Relaxed crystal structures

TaVNi (Amm2), relaxed in r2SCAN:
{"group": "Amm2", "cell": {"a": 8.008, "b": 4.878, "c": 8.439}, "sites": [["Ta", "4c", 0.1942, 0, 0], ["Ta", "4c", 0.3157, 0, 0.3347], ["V", "2a", 0, 0, 0.4868], ["V", "2b", 0.5, 0, 0.8149], ["V", "4d", 0, 0.2457, 0.2459], ["Ni", "4c", 0.2556, 0, 0.6595], ["Ni", "4e", 0.5, 0.2444, 0.0633]]}

TaV2 (Fd-3m), relaxed in LDA:
{"group": "Fd-3m", "origin": 2, "cell": {"a": 6.987}, "sites": [["Ta", "8a", 0.125, 0.125, 0.125], ["V", "16d", 0.5, 0.5, 0.5]]}

TaVCo (Amm2), relaxed in r2SCAN:
{"group": "Amm2", "cell": {"a": 7.994, "b": 4.933, "c": 8.388}, "sites": [["Ta", "4c", 0.194, 0, 0], ["Ta", "4c", 0.3153, 0, 0.3351], ["V", "2a", 0, 0, 0.4933], ["V", "2b", 0.5, 0, 0.8256], ["V", "4d", 0, 0.2456, 0.2486], ["Co", "4c", 0.2543, 0, 0.664], ["Co", "4e", 0.5, 0.2433, 0.0753]]}

TaNbV2Ni2 (Amm2), relaxed in r2SCAN:
{"group": "Amm2", "cell": {"a": 8.044, "b": 4.88, "c": 8.426}, "sites": [["Ta", "4c", 0.3163, 0, 0], ["Nb", "4c", 0.1955, 0, 0.3344], ["V", "2a", 0, 0, 0.8467], ["V", "2b", 0.5, 0, 0.5192], ["V", "4d", 0, 0.2462, 0.0881], ["Ni", "4c", 0.2556, 0, 0.675], ["Ni", "4e", 0.5, 0.2456, 0.2705]]}
